Relaxed surfaces of Zn3Ga10As4Te12 (P-43n)

Miller indices refer to the conventional cell with roughly a = 11.7 Å. A slab's termination, or an adsorbate's site, needn't be the most stable one. Unless it was free, the lattice is the bulk crystal's, which may come from another functional.

A (110) slab (16 As, 40 Ga, 48 Te and 12 Zn atoms), relaxed in r2SCAN+rVV10 with the first 56 atoms held:
116
Lattice="11.71 0 0 0 16.5604 0 0 0 29.0274" pbc="T T F"
Ga 3.05 0 11.394
Ga 8.66 0 11.394
As 4.401 2.056 11.394
Ga 2.948 4.11 11.394
Ga 8.803 4.17 11.394
As 10.256 6.224 11.394
Ga 2.805 8.28 11.394
Ga 8.905 8.28 11.394
As 10.256 10.337 11.394
Ga 2.948 12.45 11.394
Ga 8.803 12.391 11.394
As 4.401 14.504 11.394
Te 4.47 10.321 11.56
Te 10.325 14.52 11.56
Ga 5.855 1.983 13.377
Ga 0 6.297 13.377
Te 7.24 8.446 13.435
Ga 0 10.264 13.377
Ga 5.855 14.577 13.377
Te 1.385 16.395 13.435
As 7.309 0 13.45
Zn 0 2.07 13.464
Zn 5.855 6.21 13.464
As 1.454 8.28 13.45
Te 7.181 12.296 13.452
Te 1.326 12.544 13.452
Te 7.415 4.098 13.617
Te 1.56 4.182 13.617
Te 4.529 10.338 15.41
Te 10.384 14.503 15.41
Ga 8.762 0 15.504
Te 4.295 2.223 15.492
Te 10.15 6.057 15.492
Ga 2.907 8.28 15.504
Zn 2.927 12.42 15.534
Zn 8.782 12.42 15.534
Ga 2.907 0 15.564
Te 10.15 2.223 15.576
Te 4.295 6.057 15.576
Ga 8.762 8.28 15.564
Te 10.384 10.338 15.658
Te 4.529 14.503 15.658
Te 1.56 4.098 17.451
Te 7.415 4.182 17.451
As 1.454 0 17.618
Zn 5.855 2.07 17.604
Zn 0 6.21 17.604
As 7.309 8.28 17.618
Te 1.385 8.446 17.633
Te 1.326 12.296 17.617
Te 7.181 12.544 17.617
Te 7.24 16.395 17.633
Ga 0 1.983 17.691
Ga 5.855 6.297 17.691
Ga 5.855 10.264 17.691
Ga 0 14.577 17.691
Te 9.838 2.038 6.359
Te 3.983 6.242 6.359
Te 4.415 10.345 7.02
Te 10.27 14.496 7.02
Te 4.612 2.136 7.116
Te 10.467 6.144 7.116
Te 10.423 10.47 7.123
Te 4.568 14.37 7.123
Ga 9.04 0.025 7.633
Ga 3.185 8.255 7.633
Zn 9.022 3.994 7.655
Zn 3.167 4.286 7.655
Ga 9.277 8.354 7.791
Ga 3.422 16.487 7.791
Te 1.612 12.423 9.125
Te 7.467 12.417 9.125
Zn 5.72 10.44 9.23
Zn 11.575 14.401 9.23
Te 1.388 0.141 9.331
Te 7.243 8.139 9.331
Ga 5.929 2.001 9.449
Te 1.283 3.941 9.351
Te 7.138 4.339 9.351
Ga 0.074 6.279 9.449
As 1.436 8.305 9.384
Ga 0.015 10.36 9.394
Ga 5.87 14.481 9.394
As 7.291 16.535 9.384
Te 10.321 2.04 11.192
Te 4.466 6.24 11.192
Te 10.277 10.293 19.465
Te 4.422 14.548 19.465
As 10.202 2.088 19.649
As 4.347 6.192 19.649
As 4.316 10.309 19.62
As 10.171 14.532 19.62
Ga 2.787 0.08 19.703
Ga 2.91 4.113 19.732
Ga 8.765 4.167 19.732
Ga 8.642 8.2 19.703
Ga 2.96 12.408 19.68
Ga 8.815 12.433 19.68
Ga 8.809 0.067 19.753
Ga 2.954 8.213 19.753
Te 4.532 2.041 19.908
Te 10.387 6.239 19.908
Ga 0.349 1.995 21.198
Ga 6.204 6.286 21.198
Ga 6.141 10.147 21.156
Ga 0.286 14.694 21.156
Zn 0.395 10.245 21.272
Zn 6.25 14.596 21.272
As 1.555 0.019 21.859
Te 7.267 4.071 21.856
Te 1.413 4.209 21.856
As 7.41 8.261 21.859
Te 7.387 12.322 21.943
Te 1.532 12.518 21.943
Te 7.586 0.037 21.998
Te 1.731 8.243 21.998

A (110) slab (16 As, 40 Ga, 48 Te and 12 Zn atoms), relaxed in r2SCAN+rVV10:
116
Lattice="11.71 0 0 0 16.5604 0 0 0 31.0681" pbc="T T F"
Te 4.686 1.966 7.033
Te 10.294 6.157 7.201
Te 10.322 10.646 7.214
Te 4.563 14.264 7.171
Ga 9.322 8.417 7.73
Ga 3.425 16.366 7.789
Zn 3.075 3.518 8.088
Te 7.27 4.17 9.067
Te 1.603 12.352 9.093
Te 7.431 12.527 9.104
As 1.548 8.368 9.183
As 7.361 16.519 9.214
Te 1.38 0.206 9.307
Te 7.233 8.121 9.298
Ga 11.686 6.565 9.382
Ga 0.001 10.229 9.421
Ga 6.054 1.957 9.541
Te 1.141 4.102 9.486
Ga 5.854 14.644 9.485
Zn 6.171 10.419 9.81
Zn 0.304 14.428 9.789
Te 10.23 2.036 11.197
Ga 8.681 4.202 11.226
Te 4.389 6.25 11.151
Ga 8.496 0.039 11.334
Ga 2.629 8.254 11.329
As 4.361 2.093 11.377
As 10.223 6.205 11.369
Ga 8.877 8.248 11.441
As 10.215 10.328 11.385
Ga 8.785 12.362 11.371
Ga 2.91 12.48 11.391
As 4.332 14.525 11.413
Ga 3.024 0.052 11.497
Ga 2.902 4.129 11.509
Te 4.351 10.311 11.606
Te 10.215 14.547 11.594
Ga 5.81 2.012 13.386
Zn 11.596 2.096 13.429
Zn 5.787 6.208 13.394
Ga 11.623 6.31 13.396
Te 7.178 8.451 13.43
Ga 11.641 10.25 13.383
Te 7.132 12.327 13.424
Te 1.261 12.534 13.438
Ga 5.796 14.607 13.392
Te 1.292 16.415 13.447
As 7.256 0.02 13.464
Te 7.381 4.123 13.531
As 1.392 8.277 13.461
Te 1.467 4.188 13.687
Te 4.463 10.344 15.407
Te 10.313 14.512 15.408
Ga 8.698 0.018 15.505
Te 4.225 2.242 15.488
Te 4.237 6.068 15.534
Te 10.092 6.068 15.535
Ga 2.839 8.281 15.498
Zn 2.86 12.423 15.535
Zn 8.715 12.423 15.533
Ga 2.843 0.018 15.563
Te 10.08 2.242 15.58
Ga 8.694 8.281 15.57
Te 10.318 10.344 15.661
Te 4.458 14.512 15.66
Te 7.322 4.188 17.381
Te 1.526 4.123 17.537
As 1.401 0.02 17.605
Zn 5.741 2.096 17.639
As 7.247 8.277 17.607
Te 1.323 8.451 17.638
Te 1.277 12.327 17.644
Te 7.116 12.534 17.63
Te 7.147 16.415 17.621
Ga 11.665 2.012 17.682
Zn 11.642 6.208 17.674
Ga 5.768 6.31 17.673
Ga 5.786 10.25 17.686
Ga 11.651 14.607 17.676
Te 10.206 10.311 19.462
Te 4.36 14.547 19.474
Ga 8.879 0.052 19.571
Ga 8.757 4.129 19.559
Ga 3.022 8.248 19.627
Ga 2.641 0.039 19.734
As 10.216 2.093 19.691
As 4.368 6.205 19.699
Ga 8.484 8.254 19.739
As 4.36 10.328 19.683
Ga 2.93 12.362 19.697
Ga 8.765 12.48 19.677
As 10.187 14.525 19.655
Ga 2.826 4.202 19.842
Te 4.375 2.036 19.871
Te 10.244 6.25 19.917
Zn 0.316 10.419 21.258
Zn 6.159 14.428 21.279
Ga 0.199 1.957 21.528
Te 6.996 4.102 21.583
Ga 5.856 10.229 21.647
Ga -0.001 14.644 21.583
Ga 5.831 6.565 21.687
Te 7.235 0.206 21.762
Te 1.378 8.121 21.77
As 7.403 8.368 21.885
As 1.506 16.519 21.854
Te 1.415 4.17 22.002
Te 7.458 12.352 21.975
Te 1.576 12.527 21.964
Zn 8.93 3.518 22.98
Ga 3.467 8.417 23.338
Ga 9.28 16.366 23.279
Te 4.439 6.157 23.867
Te 4.467 10.646 23.854
Te 10.418 14.264 23.897
Te 10.541 1.966 24.035

A (211) slab (24 As, 60 Ga, 72 Te and 18 Zn atoms), relaxed in r2SCAN+rVV10 with the first 88 atoms held:
174
Lattice="16.5604 0 0 0 20.2822 0 0 0 29.8853" pbc="T T F"
Ga 8.28 1.619 11.93
Te 12.544 9.227 11.911
Te 16.395 9.274 11.949
Ga 8.28 11.76 11.93
Te 0.166 19.416 11.949
Te 4.016 19.368 11.911
Ga 4.11 1.702 12.047
Ga 12.45 1.702 12.047
As 8.28 9.302 12.015
Ga 4.11 11.843 12.047
Ga 12.45 11.843 12.047
As 8.28 19.443 12.015
Ga 0 1.761 12.13
Ga 0 11.902 12.13
Te 4.182 9.227 12.197
Te 12.379 19.368 12.197
As 2.056 2.541 13.233
As 14.504 2.541 13.233
Te 10.321 2.716 13.194
Zn 6.21 5.071 13.225
As 2.056 12.682 13.233
As 14.504 12.682 13.233
Te 6.239 12.857 13.194
Zn 10.35 15.212 13.225
Ga 1.983 5 13.276
Ga 14.577 5 13.276
Ga 1.983 15.141 13.276
Ga 14.577 15.141 13.276
Te 6.239 2.446 13.385
Te 10.321 12.587 13.385
Te 12.296 5.826 14.315
Te 4.264 15.967 14.315
Te 8.446 5.846 14.373
As 0 5.899 14.421
Te 4.098 6.096 14.411
Ga 0 8.415 14.421
Ga 8.28 8.463 14.386
Zn 12.42 8.451 14.421
As 0 16.04 14.421
Te 8.115 15.987 14.373
Te 12.462 16.238 14.411
Ga 0 18.556 14.421
Zn 4.14 18.592 14.421
Ga 8.28 18.604 14.386
Te 2.223 9.274 15.513
Te 14.337 19.416 15.513
Zn 10.35 1.69 15.616
Ga 1.983 1.761 15.566
Ga 14.577 1.761 15.566
Te 6.057 9.206 15.561
Zn 6.21 11.831 15.616
Ga 1.983 11.902 15.566
Ga 14.577 11.902 15.566
Te 10.503 19.347 15.561
Te 10.338 9.477 15.657
Te 6.223 19.618 15.657
Te 14.503 9.274 15.8
Te 2.058 19.416 15.8
Te 4.264 2.466 16.691
Te 8.115 2.514 16.73
Ga 0 5 16.711
Te 12.296 12.607 16.691
Te 8.446 12.655 16.73
Ga 0 15.141 16.711
As 0 2.541 16.795
Ga 4.17 5.083 16.828
Ga 12.391 5.083 16.828
As 0 12.682 16.795
Ga 4.17 15.224 16.828
Ga 12.391 15.224 16.828
Ga 8.28 5.141 16.911
Ga 8.28 15.282 16.911
Te 12.462 2.466 16.978
Te 4.098 12.607 16.978
As 6.224 5.921 18.014
As 10.337 5.921 18.014
Te 14.52 6.096 17.975
Zn 2.07 8.451 18.006
As 6.224 16.062 18.014
As 10.337 16.062 18.014
Te 2.041 16.238 17.975
Zn 14.49 18.592 18.006
Ga 6.297 8.38 18.056
Ga 10.264 8.38 18.056
Ga 6.297 18.521 18.056
Ga 10.264 18.521 18.056
Te 2.041 5.826 18.166
Te 14.52 15.967 18.166
Te 12.286 5.767 7.033
Te 4.275 15.908 7.033
Te 8.288 5.834 7.16
Te 8.273 15.975 7.16
Te 14.639 9.156 7.745
Te 1.921 19.297 7.745
Ga 6.22 1.91 7.764
Ga 12.309 8.174 7.793
Ga 10.34 12.051 7.764
Ga 4.252 18.315 7.793
Ga 8.34 8.258 7.982
Ga 8.22 18.4 7.982
As 6.155 9.225 8.392
As 10.405 19.367 8.392
As 10.364 9.444 8.507
As 6.196 19.585 8.507
Zn 2.286 1.197 8.906
Zn 14.274 11.338 8.906
Ga 10.079 1.369 9.065
Ga 6.482 11.51 9.065
Te 16.417 2.278 9.504
Te 12.476 2.364 9.481
Zn 12.239 5.011 9.498
Te 0.144 12.419 9.504
Te 4.085 12.505 9.481
Zn 4.321 15.153 9.498
As 8.082 2.528 9.626
Te 4.184 2.686 9.627
Ga 8.34 4.998 9.628
As 8.478 12.669 9.626
Te 12.377 12.827 9.627
Ga 8.221 15.139 9.628
Ga 16.509 4.74 10.206
Ga 0.052 14.881 10.206
Te 2.272 5.753 10.679
Te 6.072 5.88 10.723
Ga 6.324 8.503 10.74
Te 14.288 15.894 10.679
Te 10.488 16.022 10.723
Ga 10.237 18.644 10.74
Te 14.431 6.057 10.81
Ga 10.256 8.528 10.786
Te 2.129 16.198 10.81
Ga 6.305 18.669 10.786
Te 10.335 5.892 11.081
Te 6.225 16.033 11.081
Zn 2.044 8.247 11.291
Zn 14.516 18.388 11.291
Te 12.597 9.211 19.049
Te 3.963 19.352 19.049
As 8.272 9.323 19.142
As 8.288 19.464 19.142
Ga 0.022 1.636 19.154
Ga 8.341 1.706 19.244
Zn 3.997 1.785 19.244
Ga 8.22 11.847 19.244
Ga 16.538 11.777 19.154
Zn 12.564 11.926 19.244
Te 16.487 9.186 19.274
Te 0.073 19.327 19.274
Te 4.216 9.194 19.357
Te 12.344 19.335 19.357
Zn 14.026 4.517 19.962
Zn 2.534 14.658 19.962
Ga 6.751 4.919 20.121
Ga 9.809 15.06 20.121
Ga 10.185 4.981 20.322
Ga 6.375 15.122 20.322
Te 10.488 2.404 20.464
Te 1.969 2.676 20.502
Te 6.072 12.545 20.464
Te 14.591 12.818 20.502
Te 14.477 2.148 20.597
Te 6.179 2.457 20.633
Te 2.084 12.289 20.597
Te 10.382 12.598 20.633
Ga 8.616 8.078 21.17
Ga 7.945 18.219 21.17
Ga 11.887 8.149 21.265
Ga 4.673 18.29 21.265
Te 12.402 5.674 21.723
As 8.273 5.786 21.73
Te 4.158 15.816 21.723
As 8.287 15.927 21.73
Te 10.226 9.225 22.84
Te 6.335 19.366 22.84

A (211) slab (24 As, 60 Ga, 72 Te and 18 Zn atoms), relaxed in r2SCAN+rVV10 with the first 88 atoms held:
174
Lattice="16.5604 0 0 0 20.2822 0 0 0 30.0381" pbc="T T F"
Te 12.296 5.846 11.872
Te 8.446 5.894 11.911
Ga 0 8.38 11.892
Te 4.264 15.987 11.872
Te 8.115 16.035 11.911
Ga 0 18.521 11.892
As 0 5.921 11.976
Ga 4.17 8.463 12.009
Ga 12.391 8.463 12.009
As 0 16.062 11.976
Ga 4.17 18.604 12.009
Ga 12.391 18.604 12.009
Ga 8.28 8.522 12.092
Ga 8.28 18.663 12.092
Te 4.098 5.846 12.159
Te 12.462 15.987 12.159
Ga 6.297 1.619 13.237
Ga 10.264 1.619 13.237
Zn 2.07 1.69 13.187
As 6.224 9.302 13.195
As 10.337 9.302 13.195
Te 2.041 9.477 13.156
Ga 6.297 11.76 13.237
Ga 10.264 11.76 13.237
Zn 14.49 11.831 13.187
As 6.224 19.443 13.195
As 10.337 19.443 13.195
Te 14.52 19.618 13.156
Te 14.52 9.206 13.347
Te 2.041 19.347 13.347
Te 12.544 2.446 14.277
Te 16.395 2.466 14.335
Ga 0 5.083 14.348
Te 0.166 12.607 14.335
Te 4.016 12.587 14.277
Ga 0 15.224 14.348
As 8.28 2.519 14.382
Te 4.182 2.716 14.372
Ga 8.28 5.034 14.382
Zn 12.42 5.071 14.382
As 8.28 12.66 14.382
Te 12.379 12.857 14.372
Zn 4.14 15.212 14.382
Ga 8.28 15.175 14.382
Te 2.223 5.826 15.523
Te 6.057 5.894 15.474
Ga 6.297 8.522 15.527
Ga 10.264 8.522 15.527
Te 10.503 16.035 15.474
Te 14.337 15.967 15.523
Ga 6.297 18.663 15.527
Ga 10.264 18.663 15.527
Te 14.503 6.096 15.618
Zn 2.07 8.451 15.577
Te 2.058 16.238 15.618
Zn 14.49 18.592 15.577
Te 10.338 5.894 15.761
Te 6.223 16.035 15.761
Ga 8.28 1.619 16.672
Te 12.544 9.227 16.653
Te 16.395 9.274 16.691
Ga 8.28 11.76 16.672
Te 0.166 19.416 16.691
Te 4.016 19.368 16.653
Ga 4.11 1.702 16.79
Ga 12.45 1.702 16.79
As 8.28 9.302 16.757
Ga 4.11 11.843 16.79
Ga 12.45 11.843 16.79
As 8.28 19.443 16.757
Ga 0 1.761 16.873
Te 4.182 9.227 16.94
Ga 0 11.902 16.873
Te 12.379 19.368 16.94
Te 10.321 2.716 17.936
Te 6.239 12.857 17.936
As 2.056 2.541 17.975
As 14.504 2.541 17.975
Ga 1.983 5 18.018
Ga 14.577 5 18.018
Zn 6.21 5.071 17.968
As 2.056 12.682 17.975
As 14.504 12.682 17.975
Ga 1.983 15.141 18.018
Ga 14.577 15.141 18.018
Zn 10.35 15.212 17.968
Te 6.239 2.446 18.128
Te 10.321 12.587 18.128
Te 16.521 2.548 7.022
Te 0.04 12.689 7.022
Ga 0.002 4.969 7.926
Ga 16.559 15.11 7.926
As 14.313 5.727 8.31
As 2.208 5.822 8.325
As 2.247 15.868 8.31
As 14.353 15.963 8.325
Ga 8.402 1.781 8.848
Ga 8.158 11.922 8.848
Ga 14.673 7.968 8.916
Ga 1.887 18.11 8.916
Ga 1.891 8.083 8.964
Ga 14.669 18.224 8.964
Zn 10.37 8.743 9.272
Zn 6.19 18.884 9.272
Te 4.204 9.186 9.394
Te 12.356 19.327 9.394
Ga 0.077 1.801 9.473
Te 7.957 8.943 9.477
Te 12.689 9.573 9.512
Ga 16.483 11.942 9.473
Te 8.604 19.084 9.477
Te 3.871 19.715 9.512
As 16.525 9.365 9.571
As 0.036 19.506 9.571
Zn 12.501 1.512 10.184
Zn 4.06 11.653 10.184
Te 6.198 2.296 10.682
Te 2.285 2.532 10.665
Ga 1.979 5.153 10.72
Ga 14.578 5.17 10.737
Te 10.363 12.437 10.682
Te 14.275 12.673 10.665
Ga 1.982 15.311 10.737
Ga 14.581 15.294 10.72
Te 10.316 2.618 10.792
Te 6.244 12.76 10.792
Te 14.67 2.534 11.042
Te 1.89 12.675 11.042
Zn 6.237 4.767 11.263
Zn 10.323 14.908 11.263
Te 12.262 5.819 19.021
Te 4.299 15.96 19.021
Te 4.09 6.127 19.147
Ga 8.314 8.423 19.135
Te 12.471 16.268 19.147
Ga 8.246 18.564 19.135
As 16.555 5.886 19.156
Ga 0.056 8.387 19.203
Zn 12.376 8.507 19.243
As 0.005 16.027 19.156
Ga 16.505 18.528 19.203
Zn 4.184 18.648 19.243
Te 8.337 5.827 19.253
Te 8.223 15.969 19.253
Zn 10.839 1.244 20
Zn 5.721 11.385 20
Ga 1.913 1.73 20.322
Ga 14.767 1.659 20.304
Ga 1.793 11.801 20.304
Ga 14.647 11.871 20.322
Te 2.208 9.213 20.382
Te 14.352 19.354 20.382
Te 10.318 9.374 20.499
Te 6.242 19.515 20.499
Te 6.251 9.02 20.594
Te 14.537 9.227 20.568
Te 10.31 19.161 20.594
Te 2.024 19.368 20.568
Ga 3.55 4.691 21.251
Ga 13.04 4.803 21.259
Ga 13.011 14.832 21.251
Ga 3.52 14.944 21.259
Ga 16.558 4.863 21.433
Ga 0.003 15.004 21.433
Te 4.207 2.281 21.543
Te 12.353 12.423 21.543
Te 12.507 2.331 21.705
As 0.036 2.443 21.679
Te 4.053 12.472 21.705
As 16.524 12.585 21.679
Te 2 5.975 22.764
Te 14.56 16.116 22.764
Te 14.588 5.928 22.851
Te 1.973 16.069 22.851

A (210) slab (16 As, 40 Ga, 48 Te and 12 Zn atoms), relaxed in r2SCAN+rVV10 with the first 50 atoms held:
116
Lattice="11.71 0 0 0 26.1842 0 0 0 26.0977" pbc="T T F"
Te 10.384 20.344 10.971
As 10.256 7.188 11.081
As 7.309 13.742 11.098
Te 1.56 0.646 11.244
Te 7.415 0.567 11.217
Te 4.47 7.12 11.233
Te 1.385 13.895 11.165
Te 4.529 20.265 11.206
Zn 5.855 2.618 11.74
Ga 0 2.728 11.685
Ga 8.803 9.136 11.73
Ga 2.948 9.193 11.749
Ga 8.762 22.266 11.712
Ga 5.855 15.601 11.794
Ga 2.907 22.247 11.768
As 1.454 4.587 12.381
Te 7.24 4.749 12.419
As 4.401 11.141 12.399
Te 1.326 17.553 12.367
Te 7.181 17.788 12.445
Te 4.295 24.379 12.403
Te 10.15 24.353 12.482
Te 10.325 11.104 12.561
Ga 0 6.491 12.939
Ga 3.05 13.092 13.049
Ga 8.66 13.092 13.049
Ga 0 19.693 13.159
Te 10.325 15.08 13.537
Te 10.15 1.832 13.615
Te 4.295 1.805 13.695
Te 7.181 8.396 13.653
Te 1.326 8.631 13.731
As 4.401 15.043 13.699
Te 7.24 21.436 13.679
As 1.454 21.598 13.716
Ga 2.907 3.937 14.33
Ga 5.855 10.583 14.303
Ga 2.948 16.992 14.349
Ga 8.762 3.918 14.386
Ga 8.803 17.048 14.367
Ga 0 23.456 14.413
Zn 5.855 23.566 14.358
Te 4.529 5.919 14.891
Te 1.385 12.29 14.932
Te 4.47 19.064 14.865
Te 1.56 25.538 14.854
Te 7.415 25.618 14.881
As 7.309 12.442 15
As 10.256 18.997 15.017
Te 10.384 5.841 15.126
As 5.237 22.396 7.001
Te 1.397 1.756 7.118
Te 8.756 25.993 7.102
Ga 6.811 24.261 7.698
Te 7.568 5.801 8.215
Te 10.26 12.443 8.226
Ga 0.402 3.758 8.327
As 1.584 5.859 8.323
Te 4.542 12.248 8.331
Te 7.235 19.017 8.275
Ga 3.626 23.61 8.259
As 4.614 25.742 8.454
Ga 5.994 21.092 9.009
Ga 3.021 1.346 9.125
Ga 8.811 1.255 9.173
Te 10.317 16.492 9.434
Zn 6.293 7.583 9.475
Ga 9.172 14.298 9.527
Te 4.649 16.359 9.5
Te 1.491 22.674 9.498
Te 4.538 3.413 9.595
Ga 0.356 7.503 9.553
Te 1.579 9.803 9.558
Te 7.499 9.875 9.556
Ga 3.39 14.078 9.595
As 10.213 3.237 9.749
As 7.38 22.941 9.81
Zn 11.565 11.742 10.314
Zn 8.675 18.296 10.282
Ga 2.795 5.227 10.402
Ga 8.832 5.234 10.355
Ga 5.855 24.776 10.395
Ga 5.919 11.772 10.509
Zn 3.271 18.115 10.801
Zn 0.358 24.624 10.756
Ga 6.323 1.801 15.278
Zn 3.278 8.085 15.297
Ga 5.918 14.409 15.588
Ga 2.801 20.94 15.711
Ga 8.812 20.918 15.725
Zn 0.04 1.509 15.759
Zn 8.75 7.897 15.757
Zn 11.552 14.408 15.773
As 10.205 22.893 16.271
Te 1.738 3.277 16.502
As 7.659 3.275 16.537
Ga 3.385 12.111 16.506
Te 1.593 16.315 16.528
Te 7.504 16.305 16.548
Ga 0.363 18.584 16.502
Ga 6.389 5.315 16.597
Te 4.648 9.838 16.604
Ga 9.161 11.896 16.578
Zn 6.299 18.585 16.623
Te 4.544 22.812 16.558
Ga 9.319 25.171 16.607
Te 10.322 9.714 16.698
Ga 2.504 24.357 16.902
Te 7.275 7.247 17.847
Te 4.548 13.935 17.772
As 1.566 20.215 17.752
Ga 0.275 22.227 17.76
Te 10.331 0.811 17.882
Te 10.247 13.757 17.876
Te 7.529 20.414 17.867
Te 1.429 24.026 19.173

A (100) slab (8 As, 20 Ga, 24 Te and 6 Zn atoms), relaxed in r2SCAN+rVV10 with the first 29 atoms held:
58
Lattice="11.71 0 0 0 11.71 0 0 0 27.4489" pbc="T T F"
Zn 0 2.927 11.659
Ga 5.855 3.05 11.659
Ga 3.05 5.855 11.659
Ga 8.66 5.855 11.659
Ga 5.855 8.66 11.659
Zn 0 8.782 11.659
Te 1.56 1.326 13.044
Te 7.415 1.385 12.985
Te 4.295 10.325 12.985
Te 10.15 10.384 13.044
As 4.401 4.401 13.113
As 7.309 7.309 13.113
Te 10.325 4.529 13.219
Te 1.385 7.181 13.219
Ga 5.855 5.855 14.464
Zn 5.855 0 14.587
Ga 2.948 2.948 14.566
Ga 8.803 2.907 14.608
Ga 2.907 8.803 14.608
Ga 8.762 8.762 14.566
Ga 0 0 14.709
Te 1.326 4.47 15.954
Te 10.384 7.24 15.954
As 10.256 1.454 16.06
Te 7.181 4.295 16.129
Te 4.529 7.415 16.129
As 1.454 10.256 16.06
Te 4.47 1.56 16.188
Te 7.24 10.15 16.188
Te 4.292 4.628 7.049
Te 7.418 7.082 7.049
Te 7.343 1.543 7.091
Te 4.367 10.167 7.091
Zn 5.855 0 8.506
Ga 5.855 5.855 8.729
Ga 3.416 3.361 9.005
Ga 8.294 8.349 9.005
Ga 8.445 2.582 9.071
Ga 3.265 9.128 9.071
Te 10.511 1.465 9.913
Te 1.199 10.245 9.913
Te 1.395 4.577 10.1
Te 10.315 7.133 10.1
As 7.251 4.433 10.231
As 4.459 7.277 10.231
Te 4.291 1.361 10.343
Te 7.419 10.349 10.343
Ga 2.494 0.324 17.222
Ga 9.215 11.386 17.222
Zn 9.21 5.406 17.332
Zn 2.5 6.304 17.332
Ga 11.68 2.874 17.584
Ga 0.03 8.836 17.584
As 1.636 1.614 19.058
As 10.074 10.096 19.058
Ga 0 0 19.216
Te 10.19 4.097 19.255
Te 1.52 7.613 19.255

A (310) slab (24 As, 60 Ga, 72 Te and 18 Zn atoms), relaxed in r2SCAN+rVV10 with the first 88 atoms held:
174
Lattice="11.71 0 0 0 37.0301 0 0 0 28.2994" pbc="T T F"
Te 1.56 34.284 11.708
Te 7.415 34.359 11.746
Ga 2.907 1.865 11.837
Te 7.181 6.375 11.798
Te 1.326 15.621 11.82
Ga 8.762 20.38 11.837
Ga 8.762 1.838 11.891
Te 1.326 6.597 11.908
Ga 3.05 11.109 11.864
Ga 8.66 11.109 11.864
Te 7.181 15.843 11.931
Ga 2.907 20.353 11.891
Ga 2.805 29.624 11.864
Ga 8.905 29.624 11.864
Te 7.415 24.889 11.982
Te 1.56 24.964 12.02
Te 10.325 13.008 12.628
Te 4.529 3.747 12.673
Ga 5.855 8.448 12.751
As 4.401 12.948 12.784
Te 4.295 22.374 12.821
Zn 5.855 26.847 12.79
Ga 0 26.963 12.751
As 10.256 31.463 12.784
Zn 0 36.104 12.79
Te 10.384 3.637 12.895
Ga 0 17.628 12.906
Te 10.15 22.336 12.896
Te 4.47 31.375 12.925
Ga 5.855 36.143 12.906
Te 1.385 10.048 13.615
As 7.309 0.92 13.728
Zn 2.927 5.555 13.716
Zn 8.782 5.555 13.716
As 7.309 10.189 13.703
Ga 2.948 14.786 13.702
Ga 8.803 14.839 13.729
Te 7.24 19.28 13.668
As 1.454 19.435 13.728
As 1.454 28.704 13.703
Ga 8.803 33.301 13.702
Ga 2.948 33.354 13.729
Te 1.385 1.061 13.816
Te 7.24 28.86 13.763
Te 10.384 7.473 14.536
Ga 5.855 11.996 14.525
Te 4.47 16.764 14.506
Te 10.15 25.803 14.535
Ga 0 30.511 14.525
Zn 0 12.035 14.641
As 10.256 16.676 14.647
Zn 5.855 21.292 14.641
Te 4.295 25.765 14.61
As 4.401 35.191 14.647
Ga 5.855 2.661 14.68
Ga 0 21.176 14.68
Te 4.529 7.362 14.758
Te 10.325 35.131 14.803
Te 1.56 23.175 15.411
Te 7.415 23.25 15.449
Te 1.326 4.512 15.523
Ga 8.762 9.271 15.541
Ga 2.907 27.786 15.541
Te 7.181 32.296 15.501
Ga 3.05 0 15.567
Ga 8.66 0 15.567
Te 7.181 4.734 15.634
Ga 2.907 9.244 15.594
Ga 2.805 18.515 15.567
Ga 8.905 18.515 15.567
Ga 8.762 27.759 15.594
Te 1.326 32.518 15.611
Te 7.415 13.78 15.685
Te 1.56 13.855 15.723
Te 10.325 1.899 16.332
Te 4.529 29.668 16.376
As 4.401 1.839 16.487
Te 4.295 11.265 16.524
Zn 5.855 15.738 16.493
Ga 0 15.854 16.454
As 10.256 20.354 16.487
Zn 0 24.995 16.493
Ga 5.855 34.369 16.454
Ga 0 6.519 16.609
Te 10.15 11.227 16.599
Te 4.47 20.266 16.628
Ga 5.855 25.034 16.609
Te 10.384 29.558 16.598
Te 4.578 11.031 7.032
As 5.291 21.344 7.097
Te 10.353 29.337 7.14
Te 7.265 17.682 7.849
Te 8.622 24.982 7.776
Te 7.208 8.289 7.92
Te 1.556 8.002 7.966
Ga 6.683 23.216 8.097
Te 1.409 26.655 8.065
Ga 3.46 12.616 8.579
Ga 3.632 22.224 8.587
Ga 9.501 31.205 8.558
Ga 6.159 19.786 8.814
Te 4.676 14.855 8.936
Ga 6.028 10.339 9.115
As 4.587 24.29 9.189
Ga 0.224 28.711 9.165
Te 10.33 33.473 9.184
Zn 0.461 9.821 9.343
Te 1.487 21.142 9.686
Te 7.322 30.324 9.828
As 7.533 12.066 9.928
Te 1.36 12.166 10.04
Zn 8.36 17.165 10.046
As 7.522 21.418 9.976
Ga 2.937 25.999 9.99
As 1.619 30.558 9.959
Ga 8.358 7.918 10.082
Ga 8.782 26.014 10.091
Ga 2.791 7.821 10.151
Zn 3.341 16.49 10.457
Te 10.289 0.186 10.718
Te 4.471 0.065 10.813
Te 10.424 18.586 10.779
Te 4.583 18.671 10.825
Te 4.508 27.904 10.836
As 4.513 9.37 10.896
Ga 5.896 23.014 10.906
As 10.312 27.804 10.891
Ga 6.025 13.635 10.996
Ga 0.092 32.173 10.95
Te 10.336 9.175 11.119
Zn 0.328 22.901 11.187
Zn 6.228 32.153 11.26
Ga 1.037 3.79 11.443
Ga 9.281 22.483 17.124
Zn 3.268 31.744 17.082
As 1.556 8.276 17.345
Ga 2.424 21.719 17.33
Ga 3.019 3.702 17.409
Ga 8.773 3.666 17.421
As 1.539 17.514 17.405
Zn 8.425 31.05 17.35
Te 1.342 35.997 17.411
As 7.391 36.046 17.427
Te 7.389 8.203 17.49
Te 1.688 26.723 17.547
Te 7.216 17.713 17.576
As 7.505 26.627 17.624
Ga 6.315 28.66 17.989
Ga 5.948 0.829 18.15
Zn 0.365 1.284 18.084
As 10.113 5.561 18.21
Ga 11.432 9.555 18.17
Ga 0.111 19.318 18.209
Zn 5.445 9.679 18.288
Te 10.338 14.643 18.333
Te 4.336 5.748 18.352
Te 10.282 24.178 18.576
Te 4.623 33.305 18.629
Ga 9.368 16.891 18.862
Ga 3.422 35.584 18.885
Te 7.439 2.663 19.42
Ga 2.686 7.597 19.45
Ga 9.006 7.394 19.475
Te 1.49 21.145 19.54
Te 7.234 30.466 19.511
Te 1.608 2.925 19.618
Ga 0.208 5.154 19.691
Zn 6.302 4.991 19.858
Te 10.214 18.792 20.232
Te 4.506 0.262 20.321
As 10.826 8.812 20.367
Te 4.126 9.456 20.416
As 0.814 7.074 20.983
Te 7.603 6.493 21.398
